Relaxed surfaces of PtGeAs (P2/m)

Miller indices refer to the conventional cell with roughly a = 5.0 Å, b = 3.7 Å, c = 6.2 Å, beta = 91.5°. A slab's termination, or an adsorbate's site, needn't be the most stable one. Unless it was free, the lattice is the bulk crystal's, which may come from another functional.

A (110) slab with O added as an adsorbate (6 As, 6 Ge, 1 O and 6 Pt atoms), relaxed in RPBE with the first 10 atoms held:
19
Lattice="6.2543 0 0 0.1298 6.2602 0 0 0 21.4017" pbc="T T F"
As 0.887 3.809 5.861
Ge 2.337 0.679 6.339
Pt 3.149 2.981 6.563
Pt 0.187 6.059 6.578
As 5.537 2.211 6.94
Ge 4.14 5.245 6.97
Ge 2.324 3.062 8.91
As 0.896 6.203 8.951
Pt 6.254 2.254 9.451
Pt 3.192 5.384 9.451
Ge 3.94 1.466 9.999
As 5.469 4.556 9.995
As 0.796 2.236 11.932
Ge 2.259 5.5 11.924
Pt 6.215 4.616 12.348
Pt 3.212 1.494 12.357
As 5.49 0.64 13.068
Ge 4.233 3.531 13.403
O 2.929 4.783 13.501

A (110) slab with OH added as an adsorbate (6 As, 6 Ge, 1 H, 1 O and 6 Pt atoms), relaxed in RPBE with the first 10 atoms held:
20
Lattice="6.2543 0 0 0.1298 6.2602 0 0 0 21.4017" pbc="T T F"
As 0.887 3.809 5.861
Ge 2.337 0.679 6.339
Pt 3.149 2.981 6.563
Pt 0.187 6.059 6.578
As 5.537 2.211 6.94
Ge 4.14 5.245 6.97
Ge 2.324 3.062 8.91
As 0.896 6.203 8.951
Pt 6.254 2.254 9.451
Pt 3.192 5.384 9.451
Ge 3.939 1.442 9.957
As 5.488 4.564 9.979
Ge 2.375 5.192 11.9
As 0.759 2.066 11.957
Pt 3.151 1.279 12.289
Pt 6.235 4.467 12.32
As 5.41 0.459 13.001
Ge 3.993 3.521 13.069
O 3.894 3.654 14.891
H 3.398 2.911 15.276

A (110) slab with OH added as an adsorbate (6 As, 6 Ge, 1 H, 1 O and 6 Pt atoms), relaxed in RPBE with the first 10 atoms held:
20
Lattice="6.2543 0 0 0.1298 6.2602 0 0 0 21.4017" pbc="T T F"
As 0.887 3.809 5.861
Ge 2.337 0.679 6.339
Pt 3.149 2.981 6.563
Pt 0.187 6.059 6.578
As 5.537 2.211 6.94
Ge 4.14 5.245 6.97
Ge 2.324 3.062 8.91
As 0.896 6.203 8.951
Pt 6.254 2.254 9.451
Pt 3.192 5.384 9.451
Ge 3.928 1.455 9.928
As 5.482 4.562 9.93
As 0.757 2.327 11.934
Ge 2.266 5.487 11.977
Pt 3.092 1.517 12.305
Pt 6.23 4.651 12.353
Ge 3.931 3.808 12.565
As 5.345 0.677 12.886
O 5.559 0.776 14.711
H 5.227 1.642 15.012

A (110) slab (6 As, 6 Ge and 6 Pt atoms), relaxed in RPBE with the first 10 atoms held:
18
Lattice="6.2543 0 0 0.1298 6.2602 0 0 0 21.4017" pbc="T T F"
As 0.887 3.809 5.861
Ge 2.337 0.679 6.339
Pt 3.149 2.981 6.563
Pt 0.187 6.059 6.578
As 5.537 2.211 6.94
Ge 4.14 5.245 6.97
Ge 2.324 3.062 8.91
As 0.896 6.203 8.951
Pt 6.254 2.254 9.451
Pt 3.192 5.384 9.451
Ge 3.929 1.448 10.004
As 5.487 4.565 9.957
Ge 2.242 5.487 11.933
As 0.708 2.274 11.968
Pt 3.091 1.5 12.344
Pt 6.188 4.681 12.331
Ge 3.911 3.798 12.587
As 5.355 0.671 13.029
